Relaxed crystal structures

NaBa2Nb5O15 (P4bm), relaxed in r2SCAN:
{"group": "P4bm", "cell": {"a": 12.474, "c": 4.058}, "sites": [["Na", "2a", 0, 0, 0.0049], ["Ba", "4c", 0.1715, 0.6715, 0.0534], ["Nb", "2b", 0.5, 0, 0.5399], ["Nb", "8d", 0.0751, 0.2087, 0.5444], ["O", "2b", 0.5, 0, 0.089], ["O", "4c", 0.2818, 0.7818, 0.5872], ["O", "8d", 0.0063, 0.6566, 0.5958], ["O", "8d", 0.0687, 0.8586, 0.6045], ["O", "8d", 0.0774, 0.2048, 0.0937]]}
